Relaxed structures: P-31m Ta2N(11-2-1) on Fm-3m PbSe(110)

2 cells of Ta2N(11-2-1) on 4 of PbSe(110), with [1-21-3] along [1-1-2]; the film is strained by +4.9% and −0.3% in the plane and −1.3% along its normal. The learned potential PET-MAD placed the film on the substrate, for up to three pairs of terminations. DFT then relaxed up to 6 Å on each side of the interface, with the rest of the substrate held and the rest of the film rigid, and the same atoms of each slab alone.

The interface (30 N, 44 Pb, 44 Se and 60 Ta atoms), relaxed in r2SCAN+rVV10:
178
Lattice="4.3452 6.145 0 -13.0356 6.145 0 0 0 48" pbc="T T F"
Se -4.348 2.987 6.742
Se -0.003 2.987 6.742
Se -8.694 9.132 6.742
Se -4.348 9.132 6.742
Pb 0.002 0.197 6.78
Pb -8.689 6.342 6.78
Pb -4.343 6.342 6.78
Pb 0.002 6.342 6.78
Pb -6.521 3.083 8.686
Pb -2.175 3.083 8.686
Pb 2.17 3.083 8.686
Se -10.861 6.138 8.71
Se -6.516 6.138 8.71
Se -2.171 6.138 8.71
Se 2.174 6.138 8.71
Pb -6.521 9.228 8.686
Pb 0.001 0.026 11.093
Se -4.343 3.04 11.094
Se 0.002 3.04 11.094
Pb -8.689 6.171 11.093
Pb -4.344 6.171 11.093
Pb 0.001 6.171 11.093
Se -8.688 9.184 11.094
Se -4.343 9.184 11.094
Pb -6.518 3.072 13.176
Pb -2.173 3.073 13.176
Pb 2.173 3.072 13.176
Se -10.863 6.145 13.176
Se -6.518 6.145 13.176
Se -2.173 6.145 13.176
Se 2.173 6.145 13.176
Pb -6.518 9.217 13.176
Pb 0 0 15.348
Se -4.345 3.072 15.348
Se 0 3.072 15.348
Pb -8.69 6.145 15.348
Pb -4.345 6.145 15.348
Pb 0 6.145 15.348
Se -8.69 9.217 15.348
Se -4.345 9.217 15.348
Pb -6.518 3.072 17.521
Pb -2.173 3.073 17.521
Pb 2.173 3.072 17.521
Se -10.863 6.145 17.521
Se -6.518 6.145 17.521
Se -2.173 6.145 17.521
Se 2.173 6.145 17.521
Pb -6.518 9.217 17.521
Pb 0 0 19.693
Se -4.345 3.072 19.693
Se 0 3.072 19.693
Pb -8.69 6.145 19.693
Pb -4.345 6.145 19.693
Pb 0 6.145 19.693
Se -8.69 9.217 19.693
Se -4.345 9.217 19.693
Pb -6.518 3.072 21.866
Pb -2.173 3.073 21.866
Pb 2.173 3.072 21.866
Se -10.863 6.145 21.866
Se -6.518 6.145 21.866
Se -2.173 6.145 21.866
Se 2.173 6.145 21.866
Pb -6.518 9.217 21.866
Pb -8.69 6.164 24.115
Se -8.642 9.208 24.1
Se -4.368 9.181 24.113
Se -4.317 3.048 24.237
Se 0.032 3.049 24.249
Pb -4.35 6.132 24.172
Pb 0.009 6.164 24.212
Pb 4.263 6.167 24.185
Se -6.614 6.102 26.138
Se -2.171 6.09 26.123
Pb -6.508 9.158 26.096
Pb -6.546 3.103 26.156
Pb -2.124 3.182 26.238
Se -10.841 6.018 26.23
Se 2.159 6.192 26.235
Pb 2.196 3.328 26.256
Pb -9.195 6.881 28.462
Pb 0.616 1.611 28.555
Pb -0.316 8.184 28.758
Pb -3.502 7.384 28.983
Se -0.128 4.917 29.245
Se -5.856 5.016 29.253
Se -6.193 9.936 29.315
Se -9.826 10.463 29.613
Ta -0.073 0.208 31.036
Ta -6.547 3.219 31.029
Ta -1.491 6.223 31.014
N -1.842 1.288 31.087
Ta -0.766 3.14 31.085
Ta -7.262 6.277 31.063
N -9.025 7.407 31.146
Ta -7.971 9.242 31.061
N -2.568 4.291 31.153
N -8.28 4.367 31.201
Ta -4.305 5.422 31.332
Ta 1.484 5.502 31.323
Ta -10.853 8.509 31.314
Ta -5.06 8.643 31.317
Ta -10.104 5.489 31.375
Ta -3.587 2.386 31.52
N -7.682 11.093 32.208
N -1.186 7.986 32.254
Ta -9.557 10.524 33.247
Ta -1.598 1.31 33.324
Ta -8.107 4.426 33.321
Ta -2.319 4.388 33.312
Ta -8.856 7.455 33.329
Ta -3.05 7.472 33.254
N -4.152 5.532 33.419
N 1.63 5.505 33.419
N -10.684 8.594 33.407
N -4.885 8.59 33.423
Ta -5.29 3.588 33.612
Ta 0.532 3.579 33.632
Ta -5.982 6.641 33.625
Ta -0.221 6.615 33.608
Ta -11.795 6.651 33.603
Ta -6.711 9.73 33.599
N -1.316 3.047 34.616
N -7.833 6.126 34.626
Ta -3.188 2.51 35.561
Ta -9.712 5.59 35.574
Ta -3.896 5.597 35.565
Ta 1.89 5.585 35.556
Ta -10.409 8.669 35.568
Ta -4.622 8.669 35.562
N -5.009 3.665 35.728
N -11.533 6.743 35.72
N 0.067 6.697 35.716
N -6.453 9.77 35.716
Ta -0.313 1.718 35.928
Ta -6.83 4.79 35.928
Ta -1.052 4.765 35.924
Ta -7.569 7.838 35.924
Ta -1.763 7.847 35.936
Ta -8.281 10.92 35.936
N 2.896 4.251 36.883
N -3.622 7.324 36.883
Ta 1.06 3.729 37.846
Ta -5.458 6.802 37.846
Ta -4.783 3.692 37.876
Ta -11.301 6.764 37.876
Ta 0.299 6.797 37.866
Ta -6.219 9.87 37.866
N -0.054 1.777 38.068
N -6.572 4.85 38.068
N -0.779 4.841 38.064
N -7.296 7.913 38.064
Ta 3.216 5.943 38.205
Ta -2.584 5.995 38.195
Ta -3.302 9.015 38.205
Ta -9.101 9.068 38.195
Ta -1.899 2.88 38.286
Ta -8.417 5.953 38.286
N -3.801 2.329 39.217
N -10.319 5.402 39.217
Ta -1.399 7.937 40.022
Ta -7.917 11.01 40.022
Ta 0.119 1.808 40.2
Ta -6.399 4.88 40.2
Ta -0.598 4.925 40.174
Ta -7.116 7.998 40.174
Ta -3.556 4.168 40.281
Ta 1.561 6.995 40.316
Ta -10.074 7.241 40.281
Ta -4.957 10.067 40.316
Ta 2.197 4.029 40.457
N -2.447 6.023 40.466
N 3.355 5.962 40.502
Ta -4.321 7.102 40.457
N -3.162 9.034 40.502
N -8.964 9.095 40.466
N 0.418 3.523 41.221
N -6.1 6.595 41.221

The strained slab of P-31m Ta2N(11-2-1) alone (30 N and 60 Ta atoms), relaxed in r2SCAN+rVV10:
90
Lattice="4.3452 6.145 0 -13.0356 6.145 0 0 0 24" pbc="T T F"
N -1.811 1.26 6.85
N -8.329 4.333 6.85
N -2.533 4.313 6.885
N -9.051 7.386 6.885
Ta -0.004 0.244 7.017
Ta -0.664 3.187 7.048
Ta -6.522 3.316 7.017
Ta -1.404 6.131 7.045
Ta -7.182 6.26 7.048
Ta -7.922 9.204 7.045
Ta -4.391 5.344 7.245
Ta 1.411 5.507 7.235
Ta -10.908 8.416 7.245
Ta -5.106 8.58 7.235
Ta -3.566 2.382 7.306
Ta -10.084 5.454 7.306
N -1.138 7.995 8.112
N -7.656 11.067 8.112
Ta -3.023 7.446 9.102
Ta -9.54 10.518 9.102
Ta -1.632 1.311 9.173
Ta -2.354 4.328 9.18
Ta -8.15 4.384 9.173
Ta -8.871 7.401 9.18
N -4.17 5.522 9.301
N 1.625 5.475 9.304
N -4.892 8.548 9.304
N -10.688 8.595 9.301
Ta -5.26 3.547 9.515
Ta 0.518 3.555 9.547
Ta -11.778 6.62 9.515
Ta -6 6.627 9.547
Ta -0.193 6.623 9.511
Ta -6.71 9.696 9.511
N -1.336 3.02 10.504
N -7.854 6.093 10.504
Ta -3.869 5.577 11.439
Ta 1.92 5.572 11.427
Ta -10.386 8.649 11.439
Ta -4.598 8.644 11.427
Ta -3.187 2.484 11.457
Ta -9.704 5.556 11.457
N -5.011 3.645 11.624
N -11.529 6.717 11.624
N 0.072 6.668 11.616
N -6.446 9.74 11.616
Ta -0.314 1.69 11.81
Ta -1.053 4.737 11.806
Ta -6.832 4.762 11.81
Ta -7.571 7.809 11.806
Ta -1.764 7.819 11.818
Ta -8.282 10.892 11.818
N 2.894 4.223 12.765
N -3.623 7.296 12.765
Ta 1.058 3.701 13.728
Ta -5.459 6.774 13.728
Ta 0.297 6.769 13.748
Ta -6.221 9.842 13.748
Ta -4.785 3.664 13.758
Ta -11.302 6.736 13.758
N -0.055 1.749 13.95
N -6.573 4.822 13.95
N -0.78 4.813 13.946
N -7.298 7.885 13.946
Ta 3.215 5.915 14.087
Ta -2.585 5.967 14.077
Ta -9.103 9.039 14.077
Ta -3.303 8.987 14.087
Ta -1.901 2.852 14.168
Ta -8.418 5.924 14.168
N -3.802 2.301 15.099
N -10.32 5.374 15.099
Ta -1.401 7.909 15.904
Ta -7.918 10.982 15.904
Ta 0.118 1.78 16.082
Ta -6.4 4.852 16.082
Ta -0.599 4.897 16.056
Ta -7.117 7.97 16.056
Ta -3.557 4.14 16.163
Ta 1.56 6.967 16.198
Ta -10.075 7.213 16.163
Ta -4.958 10.039 16.198
Ta 2.195 4.001 16.339
N -2.448 5.994 16.348
Ta -4.322 7.073 16.339
N -8.966 9.067 16.348
N 3.354 5.934 16.384
N -3.164 9.006 16.384
N 0.416 3.495 17.102
N -6.101 6.567 17.102

The interface (30 N, 44 Pb, 44 Se and 60 Ta atoms), relaxed in r2SCAN+rVV10:
178
Lattice="4.3452 6.145 0 -13.0356 6.145 0 0 0 48" pbc="T T F"
Pb 0.002 0.197 7.195
Se -4.348 2.987 7.158
Se -0.003 2.987 7.158
Pb -8.689 6.342 7.195
Pb -4.343 6.342 7.195
Pb 0.002 6.342 7.195
Se -8.694 9.132 7.158
Se -4.348 9.132 7.158
Pb -6.521 3.083 9.101
Pb -2.175 3.083 9.101
Pb 2.17 3.083 9.101
Se -10.861 6.138 9.126
Se -6.516 6.138 9.126
Se -2.171 6.138 9.126
Se 2.174 6.138 9.126
Pb -6.521 9.228 9.101
Pb 0.001 0.026 11.509
Se -4.343 3.04 11.51
Se 0.002 3.04 11.51
Pb -8.689 6.171 11.509
Pb -4.344 6.171 11.509
Pb 0.001 6.171 11.509
Se -8.688 9.184 11.51
Se -4.343 9.184 11.51
Pb -6.518 3.072 13.591
Pb -2.173 3.073 13.591
Pb 2.173 3.072 13.591
Se -10.863 6.145 13.591
Se -6.518 6.145 13.591
Se -2.173 6.145 13.591
Se 2.173 6.145 13.591
Pb -6.518 9.217 13.591
Pb 0 0 15.764
Se -4.345 3.072 15.764
Se 0 3.072 15.764
Pb -8.69 6.145 15.764
Pb -4.345 6.145 15.764
Pb 0 6.145 15.764
Se -8.69 9.217 15.764
Se -4.345 9.217 15.764
Pb -6.518 3.072 17.936
Pb -2.173 3.073 17.936
Pb 2.173 3.072 17.936
Se -10.863 6.145 17.936
Se -6.518 6.145 17.936
Se -2.173 6.145 17.936
Se 2.173 6.145 17.936
Pb -6.518 9.217 17.936
Pb 0 0 20.109
Se -4.345 3.072 20.109
Se 0 3.072 20.109
Pb -8.69 6.145 20.109
Pb -4.345 6.145 20.109
Pb 0 6.145 20.109
Se -8.69 9.217 20.109
Se -4.345 9.217 20.109
Pb -6.518 3.072 22.282
Pb -2.173 3.073 22.282
Pb 2.173 3.072 22.282
Se -10.863 6.145 22.282
Se -6.518 6.145 22.282
Se -2.173 6.145 22.282
Se 2.173 6.145 22.282
Pb -6.518 9.217 22.282
Pb -4.42 6.138 24.416
Pb -0.059 6.18 24.418
Se -8.661 9.258 24.417
Se -4.379 3.085 24.514
Pb -8.757 6.167 24.512
Pb -8.656 12.265 24.474
Se 0.015 3.104 24.566
Se -4.356 9.279 24.666
Se -6.496 6.332 26.347
Pb -2.153 3.068 26.618
Se -10.92 6.199 26.571
Se -2.252 6.182 26.554
Pb -10.801 9.102 26.624
Se 2.121 6.156 26.713
Pb -6.518 9.18 26.746
Pb -2.298 9.153 26.791
Pb -0.339 5.956 28.581
Pb -0.146 0.247 28.687
Se 0.195 3.085 28.82
Pb -5.189 5.359 28.824
Se -4.45 8.654 28.879
Pb -8.452 5.501 28.951
Se -8.991 8.737 29.318
Se -3.309 2.341 29.436
N -2.029 7.365 30.512
Ta -3.92 6.874 31.103
Ta 2.482 3.768 31.186
Ta -9.713 6.923 31.326
Ta -3.199 3.966 31.442
N -5.055 4.828 31.429
N 0.76 4.987 31.377
Ta 1.865 6.839 31.391
N -5.765 7.914 31.449
N -11.512 8.002 31.359
Ta -4.613 9.783 31.375
Ta -1.837 9.027 31.616
Ta -0.269 3.057 31.669
Ta -6.801 5.969 31.708
Ta -1.15 5.991 31.67
Ta -12.745 6.255 31.685
Ta -7.62 8.805 31.655
N -8.752 10.453 31.814
N -2.15 2.473 32.537
N -8.716 5.474 32.558
Ta 0.979 4.938 33.587
Ta -4.844 4.957 33.599
Ta -5.525 7.972 33.587
Ta 0.277 8.043 33.552
Ta -11.311 8.076 33.573
Ta -6.206 11.094 33.563
N -5.918 2.996 33.734
N -7.318 9.168 33.743
N -12.376 6.107 33.752
N -0.827 6.096 33.759
Ta -1.219 1.091 33.935
Ta -7.753 4.12 33.936
Ta -8.47 7.199 33.937
Ta -2.681 7.199 33.942
Ta -9.188 10.296 33.91
Ta -1.912 4.116 33.952
N 2.018 3.618 34.906
N -4.528 6.66 34.911
Ta -5.651 3.074 35.869
Ta 0.15 3.087 35.862
Ta -12.169 6.147 35.869
Ta -6.368 6.16 35.862
Ta -0.559 6.169 35.873
Ta -7.077 9.241 35.873
N -0.95 1.127 36.05
N -7.467 4.199 36.05
N -1.681 4.216 36.051
N -8.199 7.288 36.051
Ta -2.775 2.252 36.24
Ta -9.293 5.324 36.24
Ta -3.498 5.34 36.231
Ta 2.281 5.314 36.227
Ta -10.015 8.412 36.231
Ta -4.237 8.387 36.227
N -0.293 7.873 37.185
N -6.811 10.946 37.185
Ta -0.71 1.219 38.16
Ta -1.445 4.229 38.165
Ta -7.228 4.292 38.16
Ta -7.963 7.301 38.165
Ta -2.132 7.343 38.162
Ta -8.65 10.416 38.162
N -3.251 5.404 38.376
N 2.547 5.383 38.376
N -9.769 8.476 38.376
N -3.971 8.455 38.376
Ta -4.34 3.427 38.508
Ta -10.858 6.5 38.508
Ta 0.739 6.543 38.496
Ta -5.779 9.616 38.496
Ta 1.414 3.437 38.574
Ta -5.104 6.509 38.574
N -0.463 2.882 39.525
N -6.98 5.954 39.525
Ta -2.416 2.346 40.333
Ta -8.934 5.418 40.333
Ta -3.041 5.361 40.435
Ta 2.756 5.546 40.423
Ta -9.558 8.433 40.435
Ta -3.762 8.618 40.423
Ta -0.958 7.679 40.646
Ta -7.476 10.752 40.646
Ta 0.504 1.42 40.697
Ta -6.014 4.493 40.697
Ta -0.261 4.699 40.651
Ta -6.779 7.772 40.651
N -4.215 3.45 40.789
N -10.733 6.523 40.789
N 0.861 6.547 40.754
N -5.657 9.62 40.754

The strained slab of P-31m Ta2N(11-2-1) alone (30 N and 60 Ta atoms), relaxed in r2SCAN+rVV10:
90
Lattice="4.3452 6.145 0 -13.0356 6.145 0 0 0 24" pbc="T T F"
N -2.105 7.426 6.855
N -8.623 10.499 6.855
N 0.736 4.927 7.648
N -5.057 4.974 7.616
N -11.575 8.047 7.616
N -5.782 8 7.648
Ta 2.634 3.862 7.684
Ta -3.883 6.934 7.684
Ta -3.24 3.987 7.823
Ta -9.758 7.059 7.823
Ta -6.16 2.978 7.901
Ta -1.098 6.045 7.916
Ta -12.678 6.05 7.901
Ta 1.879 6.762 7.861
Ta -7.616 9.118 7.916
Ta -4.639 9.834 7.861
Ta -0.277 3.014 8.048
Ta -6.795 6.086 8.048
N -2.191 2.488 8.886
N -8.709 5.561 8.886
Ta -4.092 1.946 9.856
Ta -10.61 5.019 9.856
Ta -4.883 5.023 9.918
Ta 0.914 4.958 9.929
Ta -5.604 8.03 9.929
Ta -11.401 8.095 9.918
N -5.952 3.038 10.038
N -12.47 6.111 10.038
N -0.89 6.148 10.037
N -7.408 9.221 10.037
Ta -1.226 1.124 10.249
Ta -7.744 4.197 10.249
Ta -1.955 4.187 10.255
Ta -8.473 7.259 10.255
Ta -2.723 7.261 10.252
Ta -9.241 10.333 10.252
N 1.962 3.654 11.242
N -4.556 6.727 11.242
Ta -5.685 3.125 12.187
Ta 0.116 3.138 12.181
Ta -12.203 6.197 12.187
Ta -6.402 6.21 12.181
Ta -0.593 6.219 12.191
Ta -7.111 9.292 12.191
N -0.983 1.177 12.369
N -7.501 4.25 12.369
N -1.715 4.266 12.369
N -8.233 7.339 12.369
Ta -3.532 5.39 12.55
Ta 2.247 5.365 12.546
Ta -4.271 8.438 12.546
Ta -10.049 8.463 12.55
Ta -2.809 2.302 12.558
Ta -9.327 5.375 12.558
N -0.327 7.924 13.503
N -6.845 10.996 13.503
Ta -0.744 1.27 14.479
Ta -7.261 4.342 14.479
Ta -1.479 4.28 14.483
Ta -7.997 7.352 14.483
Ta -2.166 7.394 14.48
Ta -8.684 10.466 14.48
N 2.513 5.433 14.694
N -3.285 5.454 14.694
N -9.803 8.527 14.694
N -4.005 8.506 14.694
Ta -4.374 3.478 14.826
Ta -10.892 6.55 14.826
Ta 0.705 6.594 14.815
Ta -5.813 9.667 14.815
Ta 1.38 3.487 14.892
Ta -5.137 6.56 14.892
N -0.497 2.932 15.843
N -7.014 6.005 15.843
Ta -2.45 2.396 16.651
Ta -8.968 5.469 16.651
Ta 2.722 5.596 16.742
Ta -3.796 8.669 16.742
Ta -3.074 5.411 16.754
Ta -9.592 8.484 16.754
Ta 0.47 1.471 17.016
Ta -6.048 4.543 17.016
Ta -0.295 4.75 16.97
Ta -0.992 7.73 16.965
Ta -6.812 7.822 16.97
Ta -7.509 10.802 16.965
N -4.249 3.501 17.107
N -10.767 6.573 17.107
N 0.827 6.598 17.072
N -5.691 9.67 17.072
